Relaxed crystal structures

Na5H13C4P2O16 (C2/c), relaxed in r2SCAN:
{"group": "C2/c", "cell": {"a": 6.927, "b": 17.778, "c": 13.063, "beta": 97.31}, "sites": [["Na", "4e", 0, 0.3275, 0.25], ["Na", "8f", 0.1122, 0.1539, 0.8564], ["Na", "8f", 0.1877, 0.4848, 0.6009], ["H", "4a", 0, 0, 0], ["H", "8f", 0.0236, 0.3843, 0.4401], ["H", "8f", 0.0125, 0.3003, 0.0282], ["H", "8f", 0.1099, 0.1329, 0.1415], ["H", "8f", 0.1642, 0.2263, 0.5898], ["H", "8f", 0.1451, 0.187, 0.4805], ["H", "8f", 0.1329, 0.3694, 0.8488], ["C", "8f", 0.2427, 0.1197, 0.193], ["C", "8f", 0.2468, 0.3282, 0.7131], ["P", "8f", 0.2122, 0.0279, 0.6491], ["O", "8f", 0.0056, 0.0222, 0.5871], ["O", "8f", 0.0711, 0.2112, 0.5307], ["O", "8f", 0.064, 0.3413, 0.0736], ["O", "8f", 0.1338, 0.4757, 0.4232], ["O", "8f", 0.2232, 0.0935, 0.722], ["O", "8f", 0.2369, 0.2587, 0.7309], ["O", "8f", 0.2498, 0.3571, 0.6256], ["O", "8f", 0.2407, 0.0436, 0.226]]}
